Relaxed structures from a DFT study of these cases:
- an O vacancy with added 2 H near the interface of amorphous SiO2 on amorphous InGaZnO4 (model 2)
- an O vacancy near the interface of amorphous SiO2 on amorphous InGaZnO4 (model 2)

They can include metastable forms and reference structures, such as a clean host or a free molecule. Learned potentials proposed many of the starting structures, and made any amorphous part.

A periodic cell (Ga20In20O150Si35Zn20), relaxed in r2SCAN:
245
Lattice="11 0 0 0 11 0 0 0 26.7144" pbc="T T T"
O 4.6 3.237 0.048
O 1.187 7.044 0.138
Zn 8.761 1.333 0.167
O 3.558 8.999 0.157
O 6.752 1.431 0.27
In 10.772 9.146 0.332
O 7.113 3.933 0.603
Zn 10.765 3.421 0.651
O 6.611 6.908 0.755
O 6.552 9.542 0.758
O 9.419 10.669 0.906
Ga 2.596 10.379 0.958
Zn 5.694 0.239 1.34
Zn 2.74 7.616 1.37
O 3.813 0.573 1.518
Zn 0.12 6.088 1.648
Zn 2.734 2.216 1.718
O 9.377 2.491 1.684
O 3.9 6.156 1.688
O 1.296 9.371 1.802
O 9.141 5.569 1.942
O 0.941 4.293 1.978
O 9.706 8.167 2.013
Zn 10.273 0.8 2.346
In 8.107 9.624 2.276
O 1.085 1.432 2.576
In 5.649 6.693 2.612
In 8.082 3.705 2.822
O 1.33 6.865 3.021
O 3.467 8.851 3.101
O 3.355 3.265 3.165
In 2.813 5.272 3.235
Ga 8.918 6.941 3.218
O 6.276 10.629 3.25
O 7.29 7.937 3.38
O 6.686 2.283 3.51
O 6.719 5.158 3.503
O 8.941 0.033 3.595
Ga 1.617 8.62 3.607
In 0.458 3.247 3.779
Ga 4.611 10.068 3.825
Zn 4.855 2.453 4.036
Zn 1.864 0.722 4.286
O 9.573 3.788 4.337
O 4.42 6.29 4.447
O 3.799 0.611 4.465
Ga 7.375 0.893 4.498
O 0.889 9.98 4.654
O 9.555 6.811 4.942
O 1.748 4.645 5.097
Ga 5.954 5.166 5.211
Zn 10.118 0.07 5.291
O 0.549 1.785 5.277
Zn 6.942 8.59 5.288
O 5.006 9.127 5.416
O 1.971 7.815 5.479
O 4.814 3.713 5.668
Ga 3.86 7.647 5.658
O 8.703 1.314 5.777
In 0.477 6.287 5.939
O 6.698 6.767 5.989
O 6.214 0.979 6.122
O 8.354 9.608 6.073
Ga 3.015 3.729 6.209
O 7.426 4.34 6.21
In 9.341 3.171 6.412
Ga 8.417 6.044 6.387
Ga 1.189 9.476 6.534
In 4.279 0.331 6.583
O 2.81 1.927 6.702
O 9.967 5.176 6.946
O 0.103 10.911 7.065
Zn 6.35 2.962 7.227
O 4.227 6.787 7.207
O 2.887 9.796 7.176
Ga 0.984 1.534 7.305
Zn 7.803 0.391 7.358
O 10.94 8.341 7.46
Ga 9.114 8.841 7.551
O 10.92 2.949 7.831
O 2.932 4.245 7.944
O 1.301 6.221 7.924
Zn 6.082 6.973 7.958
O 8.399 7.188 7.972
O 8.018 2.258 8.135
Ga 3.076 6.057 8.414
O 4.704 0.383 8.621
Zn 0.149 4.689 8.649
Zn 3.282 2.538 8.833
O 8.345 10.016 8.789
O 5.405 3.045 8.921
O 5.6 8.552 8.944
O 6.843 5.489 9.001
O 1.726 1.308 9.074
In 3.758 9.53 9.096
Ga 0.605 7.614 9.168
Ga 8.565 5.989 9.604
O 2.527 7.759 9.618
O 10.456 6.264 9.739
Ga 8.523 2.562 9.857
O 4.115 5.749 9.924
Ga 5.563 4.578 9.96
Zn 9.688 10.501 10.126
O 9.897 1.387 10.196
In 5.275 1.349 10.374
Ga 0.641 1.92 10.397
O 9.004 4.257 10.397
In 6.931 8.943 10.421
O 0.036 9.038 10.418
O 3.735 2.726 10.782
O 0.948 3.74 10.798
O 8.036 7.133 11.029
O 3.383 10.423 10.954
O 7.248 2.01 11.137
Ga 3.674 7.053 11.226
O 5.923 10.602 11.38
Ga 2.636 3.872 11.625
O 8.545 9.766 11.628
In 1.507 9.99 11.664
O 5.911 4.707 11.772
Zn 10.403 4.684 11.765
O 5.342 7.85 11.858
O 0.902 1.017 12.003
In 9.678 8.044 12.192
O 2.889 5.635 12.255
O 2.73 8.215 12.391
In 7.437 0.341 12.603
Zn 6.973 3.363 12.644
O 10.763 6.352 12.614
In 6.779 6.377 12.683
In 4.342 9.673 12.754
Zn 1.426 6.971 13.197
O 0.307 9.046 13.317
O 2.62 3.324 13.387
O 6.142 1.92 13.59
O 10.358 3.467 13.592
O 8.084 4.709 13.568
In 0.935 2.05 13.794
O 8.197 7.557 13.773
O 2.44 10.513 13.761
O 8.95 0.694 13.869
In 3.486 5.007 14.216
O 5.652 10.513 14.16
O 5.291 6.167 14.332
Si 1.157 9.855 14.465
Si 9.198 4.058 14.582
Si 5.596 1.008 14.814
O 0.165 0.049 14.992
O 2.172 6.441 15.071
Si 9.523 10.949 15.147
O 4.115 1.445 15.297
Si 8.171 8.064 15.31
O 8.98 9.448 15.322
O 8.343 2.98 15.452
Si 5.307 7.173 15.63
O 4.039 8.184 15.565
O 1.595 2.431 15.669
O 6.599 8.102 15.724
O 1.475 8.9 15.724
O 9.863 4.98 15.773
Si 2.535 7.726 16.013
O 6.587 1.14 16.103
Si 3.102 2.374 16.122
O 3.856 3.931 16.13
O 9.178 0.719 16.522
Si 8.001 1.821 16.514
O 8.833 7.186 16.479
O 5.103 6.161 16.889
Si 9.366 5.8 17.084
Si 4.639 4.7 17.389
O 2.557 7.496 17.602
O 3.088 1.95 17.67
O 5.893 3.838 17.857
O 8.203 5.036 17.918
O 7.986 2.393 18.026
O 10.496 6.166 18.19
O 0.694 0.764 18.446
Si 7.373 3.792 18.523
O 3.618 4.822 18.614
Si 1.965 1.76 18.799
Si 2.561 7.906 19.163
O 1.342 3.174 19.273
O 9.825 9.764 19.341
O 2.966 9.447 19.435
Si 10.826 0.036 19.618
Si 10.831 6.546 19.733
O 1.113 7.523 19.75
O 2.855 1.074 19.976
O 3.63 7.032 19.988
O 7.312 3.806 20.139
Si 3.774 5.438 20.11
O 9.909 1.123 20.422
O 0.103 5.15 20.534
O 9.697 7.421 20.515
Si 2.55 10.586 20.521
Si 1.233 3.99 20.664
O 5.224 5.211 20.709
Si 9.289 8.979 20.7
O 0.953 10.483 20.662
O 2.637 4.732 21.007
O 7.706 9.022 21.105
Si 6.461 4.44 21.367
O 0.979 2.873 21.809
Si 9.393 0.59 21.871
O 9.835 9.98 21.925
O 7.775 0.52 22.019
O 3.234 10.443 21.952
O 7.348 5.519 22.156
O 5.85 3.307 22.349
Si 7.267 9.992 22.361
O 5.678 9.867 22.473
O 10.024 1.553 22.998
Si 4.38 10.617 23.053
Si 0.452 2.299 23.211
O 4.796 1.135 23.392
O 9.52 4.918 23.445
Si 8.192 5.865 23.483
O 8.828 7.369 23.455
Si 5.232 2.659 23.679
O 7.891 9.703 23.846
O 1.357 1.238 24.062
O 3.861 3.379 24.237
O 0.483 3.538 24.242
O 0.75 6.092 24.422
O 3.825 9.907 24.396
Si 8.877 8.595 24.514
Si 10.673 4.885 24.551
O 7.366 5.614 24.819
O 6.33 2.811 24.868
O 3.002 7.389 24.901
O 10.315 9.034 25.051
Si 3.957 8.619 25.345
O 5.514 8.18 25.369
Si 1.893 6.383 25.522
Si 1.11 1.295 25.68
Si 3.338 3.545 25.757
O 2.619 4.973 25.942
O 8.128 8.095 25.906
O 10.664 1.841 26.149
O 10.108 4.863 26.093
O 2.26 2.387 26.299
O 1.407 10.859 26.345
Si 6.202 2.894 26.495
Si 6.626 8.233 26.533
In 8.15 5.619 26.702
